Relaxed structures from a DFT study of interstitial O in amorphous In-Zn oxide (In:Zn = 1:5)

They can include metastable forms and reference structures, such as a clean host or a free molecule. Learned potentials proposed many of the starting structures, and made any amorphous part.

A periodic cell (In12O79Zn60, charge -1, net moment 1 μB), relaxed in HSE06:
151
Lattice="12.3083 0 0 0 12.3083 0 0 0 12.3083" pbc="T T T"
O 2.992 5.016 0.04
O 0.364 0.387 0.098
O 5.786 7.076 0.091
O 1.602 9.713 0.055
Zn 7.66 6.32 0.238
Zn 8.065 11.454 0.382
O 9.638 5.673 0.473
Zn 9.311 2.06 0.577
O 0.439 6.855 0.843
Zn 6.091 2.298 0.873
Zn 11.101 11.879 1.045
O 2.925 1.469 1.137
O 3.283 8.07 1.051
O 4.942 3.782 1.295
O 4.768 10.924 1.318
Zn 3.026 3.414 1.406
Zn 3.072 10.004 1.383
O 7.845 2.777 1.645
In 2.353 6.248 1.609
In 0.282 8.891 1.56
O 10.501 8.268 1.737
Zn 1.28 0.405 1.836
Zn 5.062 7.658 1.762
Zn 8.599 4.492 1.89
O 10.179 0.998 2.036
In 11.114 6.075 1.95
O 8.133 10.84 2.219
O 12.214 10.804 2.158
O 6.024 0.895 2.337
O 7.28 5.852 2.338
O 1.741 4.423 2.39
In 4.122 0.373 2.611
Zn 6.254 10.67 2.573
O 2.535 11.354 2.719
O 10.299 4.231 2.791
Zn 5.556 4.841 2.799
O 4.176 6.268 2.895
Zn 9.449 9.437 2.887
O 6.065 8.694 3.041
Zn 11.098 2.359 3.15
Zn 9.061 12.266 3.244
O 1.406 8.349 3.308
Zn 7.046 2.172 3.382
O 0.344 1.101 3.452
Zn 7.299 7.282 3.602
O 11.98 5.946 3.873
Zn 11.987 11.513 3.935
Zn 2.125 10.025 4.118
O 10.187 10.891 4.126
O 5.876 3.484 4.202
Zn 1.367 4.635 4.213
Zn 3.316 7.281 4.272
O 8.787 8.363 4.395
O 8.196 1.104 4.525
O 5.65 11.208 4.491
O 3.576 1.07 4.676
Zn 10.614 4.806 4.69
Zn 5.477 9.262 4.795
Zn 0.551 7.336 4.902
O 3.532 9.028 5.02
O 10.816 2.857 5.072
In 1.544 1.14 5.195
O 2.181 6.109 5.226
O 1.136 11.302 5.259
O 6.778 6.359 5.426
Zn 4.683 2.509 5.504
O 1.45 3.215 5.473
Zn 7.057 12.172 5.511
Zn 9.175 2.221 5.787
Zn 6.438 4.485 5.791
O 11.758 8.645 5.846
In 9.937 9.738 5.829
Zn 4.351 11.914 5.797
Zn 8.53 7.054 5.856
O 9.97 5.833 6.2
O 5.798 1.105 6.501
Zn 12.159 2.984 6.513
O 8.213 10.922 6.47
O 7.949 3.579 6.596
O 5.745 8.758 6.626
O 4.598 4.059 6.714
Zn 0.548 10.072 6.724
Zn 2.884 5.296 6.866
Zn 3.777 8.882 7.019
Zn 5.905 6.829 7.183
Zn 11.054 7.269 7.216
O 11.191 11.086 7.179
O 0.879 1.332 7.291
O 0.487 6.421 7.341
O 9.093 8.317 7.289
Zn 7.288 9.514 7.352
O 3.923 11.31 7.542
O 9.122 1.353 7.563
O 3.978 6.884 7.567
Zn 7.214 1.946 7.692
In 9.167 4.769 7.843
O 2.045 9.332 7.768
Zn 9.429 11.812 7.758
O 11.107 3.676 7.929
Zn 12.177 0.088 8.357
Zn 4.965 0.424 8.353
O 1.98 4.312 8.402
Zn 1.971 2.365 8.511
Zn 0.039 5.029 8.545
O 7.304 6.056 8.454
Zn 1.304 7.722 8.499
Zn 4.646 3.596 8.635
O 11.714 8.325 8.799
Zn 2.647 10.851 8.948
O 3.757 1.816 9.048
Zn 10.124 2.288 8.972
O 6.735 0.143 9.05
O 6.397 2.898 9.169
O 7.127 9.053 9.222
O 10.035 6.119 9.298
In 8.636 7.596 9.315
Zn 4.031 6.862 9.49
O 9.51 10.859 9.458
O 0.718 11.088 9.544
Zn 11.325 9.987 9.634
O 8.983 3.669 9.704
O 11.228 1.016 9.841
Zn 7.102 4.566 9.84
Zn 7.554 10.908 9.778
O 4.322 5.007 10.005
O 1.986 7.054 10.242
O 4.315 8.615 10.27
Zn 6.889 1.512 10.474
In 2.151 4.77 10.502
O 0.002 5.173 10.549
O 1.67 2.608 10.66
O 3.251 11.684 10.793
Zn 9.928 12.241 10.781
In 10.262 4.714 11.017
Zn 0.105 7.057 11.087
In 6.206 8.63 11.115
O 11.413 8.658 11.124
In 3.317 1.459 11.175
Zn 12.241 1.992 11.352
O 8.287 7.925 11.419
Zn 1.264 11.322 11.386
Zn 2.81 8.416 11.465
O 6.687 10.619 11.55
O 8.359 0.833 11.622
O 5.334 1.265 11.686
O 6.963 4.716 11.689
Zn 5.015 11.576 11.814
O 10.768 2.978 12.039
Zn 5.046 5.077 11.979
Zn 9.828 8.847 12.208
O 9.909 10.862 12.241

A periodic cell (In12O79Zn60, charge -2), relaxed in r2SCAN:
151
Lattice="12.3083 0 0 0 12.3083 0 0 0 12.3083" pbc="T T T"
Zn 9.826 8.879 0.022
O 1.759 9.779 0.017
O 0.371 0.422 0.087
O 3.009 5.062 0.071
O 5.872 7.069 0.062
Zn 7.714 6.297 0.189
Zn 8.027 11.439 0.358
O 9.61 5.646 0.514
Zn 9.3 2.045 0.564
Zn 6.113 2.285 0.867
O 0.444 6.798 0.892
O 3.377 8.054 1.004
Zn 11.1 11.927 1.031
O 2.929 1.488 1.132
O 4.962 3.772 1.286
In 0.238 8.943 1.335
O 4.796 10.947 1.296
Zn 3.038 3.439 1.413
Zn 3.137 9.967 1.421
O 7.852 2.764 1.643
In 2.367 6.313 1.683
Zn 5.137 7.644 1.733
Zn 1.292 0.387 1.832
O 10.484 8.24 1.816
Zn 8.589 4.478 1.936
O 10.169 1.01 2.039
In 11.091 6.079 1.987
O 12.246 10.838 2.098
O 8.123 10.832 2.202
O 6.067 0.877 2.342
O 7.275 5.845 2.322
O 1.793 4.443 2.438
In 4.139 0.393 2.601
Zn 6.247 10.683 2.579
O 2.562 11.354 2.714
O 10.285 4.198 2.833
Zn 5.583 4.816 2.809
O 4.245 6.275 2.922
Zn 9.406 9.423 2.886
O 1.416 8.389 3.107
O 6.054 8.708 3.052
Zn 11.097 2.343 3.17
Zn 9.05 12.258 3.225
O 0.347 1.096 3.44
Zn 7.074 2.156 3.402
Zn 7.291 7.274 3.586
O 11.959 5.931 3.9
Zn 12.005 11.479 3.904
Zn 2.131 9.986 4.061
O 10.194 10.885 4.078
O 5.905 3.464 4.189
Zn 1.333 4.634 4.24
Zn 3.489 7.183 4.399
O 8.76 8.353 4.387
O 8.207 1.066 4.538
O 5.636 11.189 4.498
Zn 0.57 7.46 4.644
O 3.575 1.088 4.67
Zn 10.599 4.769 4.729
Zn 5.455 9.246 4.818
O 3.491 8.988 5.038
O 10.84 2.817 5.098
In 1.528 1.146 5.205
O 2.091 6.192 5.183
O 1.164 11.281 5.221
O 6.748 6.343 5.363
Zn 4.677 2.518 5.506
O 1.422 3.236 5.513
Zn 7.055 12.146 5.539
O 11.809 8.668 5.728
Zn 9.211 2.155 5.814
Zn 6.457 4.459 5.823
In 9.931 9.739 5.79
Zn 4.336 11.919 5.787
Zn 8.49 7.009 5.85
O 9.995 5.845 6.213
O 5.791 1.077 6.499
O 8.187 10.888 6.489
Zn 12.152 3.003 6.575
O 7.992 3.527 6.56
O 5.676 8.704 6.648
O 4.678 4.037 6.688
Zn 0.536 10.095 6.693
Zn 2.419 5.573 7.005
Zn 11.176 7.285 7.038
Zn 3.702 8.886 7.056
O 11.192 11.147 7.065
Zn 5.812 6.73 7.151
O 9.078 8.321 7.181
O 0.866 1.311 7.309
Zn 7.285 9.388 7.301
O 0.555 6.421 7.496
O 3.866 6.882 7.524
O 3.908 11.291 7.527
O 9.097 1.276 7.584
Zn 7.2 1.954 7.682
O 1.959 9.348 7.82
Zn 9.436 11.731 7.791
In 9.067 4.823 7.868
O 11.054 3.68 7.952
Zn 12.133 0.054 8.346
Zn 4.95 0.431 8.348
O 7.165 5.883 8.291
Zn 1.945 2.37 8.518
O 1.889 4.307 8.45
Zn 4.617 3.629 8.569
Zn 12.199 5.06 8.657
Zn 1.048 7.876 8.681
O 11.373 8.387 8.764
Zn 2.638 10.884 8.941
O 3.739 1.827 9.023
Zn 10.069 2.273 8.973
O 6.711 0.141 9.065
O 6.35 2.881 9.158
O 7.321 9.014 9.187
In 9.251 8.033 9.338
O 9.952 6.078 9.363
Zn 3.999 6.846 9.444
O 9.561 10.728 9.486
O 0.731 11.122 9.592
O 8.908 3.614 9.706
Zn 7.549 10.904 9.711
O 11.202 0.998 9.83
Zn 7.003 4.617 9.785
Zn 11.522 9.921 9.9
O 4.289 5.005 9.993
O 4.393 8.581 10.193
O 1.943 7.114 10.283
Zn 6.917 1.552 10.463
In 2.121 4.791 10.539
O 12.266 5.182 10.634
O 1.661 2.615 10.675
O 3.299 11.714 10.74
Zn 9.923 12.195 10.761
In 10.164 4.692 11.027
In 6.334 8.544 10.993
In 3.357 1.502 11.169
Zn 0.095 7.033 11.211
Zn 12.225 2.005 11.326
O 8.437 7.942 11.398
Zn 2.912 8.446 11.432
Zn 1.365 11.405 11.419
O 11.607 8.748 11.516
O 6.7 10.574 11.5
O 8.357 0.817 11.604
O 5.366 1.249 11.689
O 6.958 4.694 11.651
Zn 5.041 11.541 11.767
O 10.752 2.964 12.038
Zn 5.049 5.081 11.977
O 9.898 10.883 12.265

A periodic cell (In12O79Zn60, charge -2), relaxed in HSE06:
151
Lattice="12.3083 0 0 0 12.3083 0 0 0 12.3083" pbc="T T T"
Zn 9.846 8.877 0.014
O 1.764 9.775 0.029
O 0.379 0.413 0.088
O 2.997 5.057 0.054
O 5.88 7.093 0.065
Zn 7.718 6.31 0.185
Zn 8.041 11.425 0.354
O 9.626 5.647 0.502
Zn 9.296 2.041 0.569
Zn 6.096 2.29 0.878
O 0.449 6.801 0.911
O 3.365 8.045 1.02
Zn 11.108 11.921 1.033
O 2.937 1.486 1.133
O 4.958 3.791 1.271
In 0.245 8.941 1.342
O 4.797 10.945 1.309
Zn 3.039 3.436 1.401
Zn 3.136 9.967 1.425
O 7.848 2.771 1.64
In 2.374 6.292 1.658
Zn 5.13 7.636 1.738
Zn 1.296 0.393 1.833
O 10.491 8.237 1.814
Zn 8.588 4.485 1.922
O 10.17 1.004 2.04
In 11.089 6.083 1.979
O 12.242 10.827 2.101
O 8.123 10.822 2.201
O 6.04 0.893 2.346
O 7.278 5.854 2.319
O 1.805 4.447 2.434
In 4.132 0.39 2.597
Zn 6.249 10.661 2.589
O 2.567 11.36 2.716
O 10.284 4.212 2.82
Zn 5.584 4.82 2.802
O 4.229 6.27 2.918
Zn 9.419 9.417 2.898
O 1.405 8.412 3.119
O 6.043 8.697 3.066
Zn 11.094 2.347 3.163
Zn 9.055 12.244 3.224
O 0.348 1.096 3.441
Zn 7.075 2.153 3.395
Zn 7.282 7.272 3.6
O 11.948 5.933 3.883
Zn 12.002 11.485 3.898
Zn 2.129 9.999 4.068
O 10.195 10.878 4.092
O 5.912 3.469 4.183
Zn 1.342 4.64 4.235
Zn 3.45 7.188 4.377
O 8.766 8.347 4.391
O 8.207 1.06 4.529
O 5.642 11.188 4.503
Zn 0.545 7.463 4.628
O 3.569 1.09 4.669
Zn 10.596 4.774 4.719
Zn 5.444 9.254 4.828
O 3.488 8.986 5.035
O 10.83 2.824 5.086
In 1.531 1.146 5.194
O 2.07 6.199 5.187
O 1.157 11.293 5.22
O 6.759 6.34 5.37
Zn 4.691 2.518 5.497
O 1.412 3.222 5.489
Zn 7.063 12.141 5.538
O 11.793 8.665 5.736
Zn 9.206 2.151 5.807
Zn 6.472 4.455 5.817
In 9.926 9.736 5.797
Zn 4.346 11.935 5.787
Zn 8.501 7.009 5.853
O 9.997 5.841 6.217
O 5.8 1.073 6.498
O 8.189 10.877 6.489
Zn 12.147 2.985 6.559
O 8.007 3.531 6.561
O 4.71 4.023 6.695
O 5.678 8.703 6.654
Zn 0.527 10.094 6.683
Zn 2.392 5.606 7.019
Zn 3.692 8.865 7.046
Zn 11.168 7.29 7.052
O 11.188 11.144 7.071
Zn 5.819 6.729 7.151
O 9.077 8.321 7.187
O 0.874 1.312 7.3
Zn 7.286 9.384 7.312
O 0.546 6.434 7.519
O 3.87 6.877 7.532
O 3.897 11.313 7.524
O 9.097 1.278 7.578
Zn 7.204 1.965 7.679
O 1.954 9.349 7.815
Zn 9.432 11.733 7.78
O 11.062 3.685 7.937
In 9.081 4.819 7.863
Zn 12.136 0.058 8.347
Zn 4.955 0.433 8.344
O 7.19 5.884 8.287
Zn 1.955 2.377 8.509
O 1.878 4.311 8.454
Zn 4.631 3.629 8.576
Zn 12.192 5.062 8.667
Zn 1.03 7.895 8.692
O 11.344 8.38 8.787
Zn 2.627 10.893 8.928
O 3.741 1.831 9.028
Zn 10.081 2.28 8.951
O 6.708 0.124 9.068
O 6.361 2.874 9.165
O 7.332 9.008 9.198
In 9.23 7.991 9.332
O 9.96 6.062 9.362
Zn 3.981 6.845 9.45
O 9.558 10.767 9.489
O 0.721 11.113 9.589
O 8.929 3.622 9.701
Zn 7.557 10.897 9.733
O 11.208 1.012 9.824
Zn 7.036 4.603 9.78
Zn 11.487 9.926 9.902
O 4.275 5.002 9.995
O 4.404 8.564 10.215
O 1.938 7.118 10.284
Zn 6.9 1.525 10.461
In 2.117 4.781 10.533
O 12.269 5.179 10.644
O 1.676 2.615 10.687
O 3.294 11.72 10.744
Zn 9.917 12.224 10.76
In 10.175 4.684 11.03
In 6.34 8.548 10.994
In 3.356 1.493 11.159
Zn 0.109 7.03 11.231
Zn 12.231 1.998 11.331
O 8.448 7.947 11.388
Zn 2.916 8.435 11.445
Zn 1.363 11.388 11.413
O 11.627 8.752 11.526
O 6.695 10.565 11.509
O 8.351 0.814 11.611
O 6.965 4.721 11.64
O 5.352 1.252 11.692
Zn 5.04 11.546 11.784
O 10.749 2.958 12.033
Zn 5.056 5.087 11.962
O 9.909 10.888 12.255
